Relaxed crystal structures

Ho2Ni2In (Cmmm), relaxed in r2SCAN:
{"group": "Cmmm", "cell": {"a": 3.851, "b": 14.148, "c": 3.644}, "sites": [["Ho", "4j", 0, 0.3616, 0.5], ["In", "2a", 0, 0, 0], ["Ni", "4i", 0, 0.1998, 0]]}

Ho2LuNi2 (C2/m), relaxed in r2SCAN:
{"group": "C2/m", "cell": {"a": 13.117, "b": 3.578, "c": 9.461, "beta": 104.69}, "sites": [["Lu", "4i", 0.132, 0, 0.9964], ["Ho", "4i", 0.4035, 0, 0.3247], ["Ho", "4i", 0.1453, 0, 0.3607], ["Ni", "4i", 0.5348, 0, 0.1414], ["Ni", "4i", 0.744, 0, 0.2184]]}

Ho2ScNi2 (P4/mbm), relaxed in r2SCAN:
{"group": "P4/mbm", "cell": {"a": 7.161, "c": 3.926}, "sites": [["Ho", "4g", 0.171, 0.671, 0], ["Sc", "2b", 0, 0, 0.5], ["Ni", "4h", 0.3762, 0.8762, 0.5]]}

CaHo2Ni2 (C2/m), relaxed in r2SCAN:
{"group": "C2/m", "cell": {"a": 13.565, "b": 3.608, "c": 9.838, "beta": 105.58}, "sites": [["Ho", "4i", 0.1298, 0, 0.9871], ["Ca", "4i", 0.3994, 0, 0.3316], ["Ho", "4i", 0.1439, 0, 0.3369], ["Ni", "4i", 0.5385, 0, 0.1334], ["Ni", "4i", 0.7324, 0, 0.197]]}

Ho2ScNi2 (C2/m), relaxed in r2SCAN:
{"group": "C2/m", "cell": {"a": 13.57, "b": 3.512, "c": 9.259, "beta": 111.12}, "sites": [["Ho", "4i", 0.1328, 0, 1.0291], ["Ho", "4i", 0.3995, 0, 0.3193], ["Sc", "4i", 0.1437, 0, 0.39], ["Ni", "4i", 0.5322, 0, 0.1604], ["Ni", "4i", 0.7394, 0, 0.2777]]}

LaHo2Ni2 (C2/m), relaxed in r2SCAN:
{"group": "C2/m", "cell": {"a": 13.422, "b": 3.666, "c": 9.746, "beta": 106.14}, "sites": [["Ho", "4i", 0.1313, 0, 1.007], ["La", "4i", 0.4051, 0, 0.3206], ["Ho", "4i", 0.1493, 0, 0.3613], ["Ni", "4i", 0.5358, 0, 0.1417], ["Ni", "4i", 0.7407, 0, 0.2185]]}

SmHo2Ni2 (C2/m), relaxed in r2SCAN:
{"group": "C2/m", "cell": {"a": 13.305, "b": 3.619, "c": 9.633, "beta": 105.2}, "sites": [["Ho", "4i", 0.1311, 0, 0.9996], ["Sm", "4i", 0.4042, 0, 0.3267], ["Ho", "4i", 0.1469, 0, 0.3599], ["Ni", "4i", 0.5356, 0, 0.142], ["Ni", "4i", 0.7424, 0, 0.219]]}

Ho2LuNi2 (P4/mbm), relaxed in r2SCAN:
{"group": "P4/mbm", "cell": {"a": 7.319, "c": 3.9}, "sites": [["Ho", "4g", 0.1666, 0.6666, 0], ["Lu", "2b", 0, 0, 0.5], ["Ni", "4h", 0.3758, 0.8758, 0.5]]}
